Relaxed point defects in RaPbS2 (P21/c)

Each is one defect in a periodic cell, named by the atoms that it adds and removes. Nearby atoms may have rearranged, and its site needn't be the most stable one. Unless it was free, the lattice is the bulk crystal's, which may come from another functional.

Tl in place of one Pb atom (Pb15Ra16S32Tl, charge -1), relaxed in r2SCAN:
64
Lattice="0.8359 0 -12.9252 0 12.9576 0 12.3029 0 6.7525" pbc="T T T"
Ra 0.822 1.623 -11.261
Pb 3.879 4.71 -11.171
S 1.164 4.871 -11.238
S 3.979 2.03 -10.668
S 3.647 11.08 -8.614
Tl 3.704 8.106 -8.16
S 0.935 1.569 -8.022
Pb 3.66 1.64 -7.974
Ra 0.653 4.841 -8.016
S 6.742 8.071 -8.012
Ra 6.778 11.291 -8.007
S 7.325 1.586 -7.892
Ra 6.964 4.851 -7.896
Pb 10.017 8.24 -7.875
Pb 10.034 1.758 -7.826
S 3.784 4.361 -7.416
S 10.135 4.444 -7.297
S 3.409 8.472 -5.178
S 9.814 8.498 -5.14
Pb 3.521 11.13 -4.871
Ra 0.424 1.621 -4.79
S 0.737 4.871 -4.785
Ra 6.574 8.117 -4.806
S 6.258 11.356 -4.78
Ra 6.755 1.634 -4.677
Pb 3.463 4.725 -4.745
Pb 9.875 11.182 -4.658
Pb 9.815 4.727 -4.592
S 7.103 4.876 -4.649
Ra 12.989 8.119 -4.606
S 12.594 11.361 -4.604
S 3.565 2.045 -4.181
S 9.916 2.039 -4.074
S 3.228 11.002 -2.142
S 9.582 10.936 -1.939
Pb 3.302 8.307 -1.706
S 0.53 1.573 -1.555
Ra 0.214 4.843 -1.558
S 6.035 8.08 -1.574
Pb 3.249 1.719 -1.489
Ra 6.364 11.315 -1.537
S 6.897 1.596 -1.431
Pb 9.612 1.757 -1.365
Ra 6.549 4.848 -1.432
S 12.34 8.043 -1.389
Pb 9.641 8.244 -1.438
Ra 12.771 11.274 -1.367
S 3.36 4.408 -0.941
S 9.72 4.45 -0.853
S 2.979 8.619 1.038
S 9.313 8.509 1.286
Pb 3.1 11.288 1.642
Ra 6.073 8.127 1.694
S 5.849 11.386 1.681
Ra 6.362 1.648 1.797
S 6.684 4.891 1.8
Pb 9.446 11.184 1.815
Pb 9.398 4.744 1.854
Ra 12.5 8.106 1.858
S 12.17 11.354 1.856
S 9.518 2.062 2.39
S 9.172 10.932 4.534
S 12.018 8.047 5.078
Ra 12.337 11.271 5.105

Tl in place of one Pb atom (Pb15Ra16S32Tl, charge +1), relaxed in r2SCAN:
64
Lattice="0.8359 0 -12.9252 0 12.9576 0 12.3029 0 6.7525" pbc="T T T"
Ra 0.826 1.647 -11.272
S 1.192 4.887 -11.274
S 3.993 2.05 -10.743
Tl 3.802 7.614 -8.514
Ra 0.65 4.826 -8.054
S 6.583 8.008 -8.071
S 1.012 1.556 -8.031
Pb 3.714 1.737 -8.031
Ra 6.707 11.257 -7.957
S 7.332 1.531 -7.88
Ra 7.041 4.811 -7.906
Pb 10.04 1.705 -7.82
S 3.825 4.358 -7.434
S 10.15 4.383 -7.27
S 3.472 10.435 -7.288
S 3.356 9.034 -5.726
S 9.717 8.571 -5.236
Ra 0.387 1.663 -4.817
S 0.838 4.904 -4.804
Ra 6.539 8.142 -4.849
Pb 3.519 4.624 -4.712
S 7.134 4.934 -4.656
Pb 9.895 11.234 -4.672
S 6.22 11.452 -4.692
Ra 6.845 1.69 -4.649
Pb 9.853 4.765 -4.581
Ra 12.866 8.091 -4.646
S 12.62 11.351 -4.616
Pb 3.577 11.639 -4.592
S 3.587 1.95 -4.232
S 9.956 2.095 -4.028
S 9.602 10.888 -1.984
S 3.215 11.051 -1.679
S 0.57 1.613 -1.571
Ra 0.181 4.871 -1.591
S 5.97 8.087 -1.599
Pb 3.286 8.238 -1.563
Pb 3.258 1.809 -1.459
Pb 9.668 8.186 -1.485
Ra 6.475 11.328 -1.471
S 6.922 1.604 -1.41
Ra 6.606 4.854 -1.435
S 12.344 8.033 -1.423
Ra 12.688 11.287 -1.37
Pb 9.631 1.767 -1.33
S 3.358 4.525 -1.048
S 9.754 4.439 -0.797
S 2.994 8.431 1.116
Pb 3.098 11.157 1.099
S 9.374 8.531 1.231
Pb 3.06 4.734 1.678
Ra 6.195 8.087 1.677
S 5.689 11.34 1.693
Ra 6.37 1.621 1.807
S 6.704 4.862 1.795
Ra 12.491 8.141 1.813
Pb 9.455 11.214 1.763
S 12.156 11.391 1.846
Pb 9.407 4.725 1.9
S 9.509 2.036 2.407
S 9.054 10.916 4.455
S 11.971 8.11 5.036
Pb 9.185 8.233 4.975
Ra 12.185 11.35 5.061

Tl in place of one Pb atom (Pb15Ra16S32Tl, atomic moments summing to 0.6 μB), relaxed in r2SCAN:
64
Lattice="0.8359 0 -12.9252 0 12.9576 0 12.3029 0 6.7525" pbc="T T T"
Ra 0.813 1.626 -11.286
S 1.167 4.869 -11.266
Pb 3.878 4.687 -11.212
S 3.972 2.003 -10.71
S 3.64 11.061 -8.61
S 0.94 1.563 -8.047
Pb 3.654 1.669 -8.008
Ra 0.644 4.819 -8.041
S 6.546 8.085 -7.989
Ra 6.819 11.363 -7.993
S 7.324 1.607 -7.897
Ra 6.966 4.837 -7.893
Tl 3.839 8.419 -7.907
Pb 10.04 1.769 -7.84
S 3.781 4.358 -7.457
S 10.131 4.447 -7.312
S 3.403 8.505 -5.192
S 9.798 8.518 -5.184
Ra 0.404 1.618 -4.819
Pb 3.464 4.668 -4.759
S 0.751 4.859 -4.805
Pb 3.518 11.219 -4.792
S 6.236 11.366 -4.773
Ra 6.763 1.647 -4.674
S 7.107 4.89 -4.652
Ra 6.605 8.124 -4.731
Pb 9.892 11.206 -4.683
Pb 9.823 4.717 -4.6
Ra 12.96 8.106 -4.622
S 12.601 11.352 -4.625
S 3.555 1.988 -4.216
S 9.917 2.035 -4.086
S 3.232 10.976 -2.086
S 9.586 10.916 -1.976
S 0.527 1.571 -1.579
Ra 0.207 4.822 -1.58
Pb 3.324 8.278 -1.618
Pb 3.243 1.724 -1.506
S 6.029 8.085 -1.535
Pb 9.685 8.228 -1.47
Ra 6.391 11.33 -1.528
S 6.899 1.602 -1.434
Pb 9.615 1.763 -1.374
Ra 6.562 4.844 -1.427
S 12.394 8.043 -1.405
Ra 12.734 11.286 -1.385
S 3.359 4.415 -0.992
S 9.724 4.449 -0.86
S 2.991 8.577 1.1
S 9.333 8.514 1.235
Pb 3.126 11.263 1.59
Ra 6.12 8.132 1.7
S 5.841 11.386 1.69
Ra 6.358 1.664 1.786
Pb 9.406 4.734 1.848
S 6.691 4.905 1.809
Ra 12.481 8.083 1.837
Pb 9.47 11.19 1.771
S 12.187 11.336 1.84
S 9.509 2.056 2.377
S 9.16 10.909 4.485
Pb 9.225 8.231 5.032
S 11.951 8.044 5.058
Ra 12.308 11.289 5.08
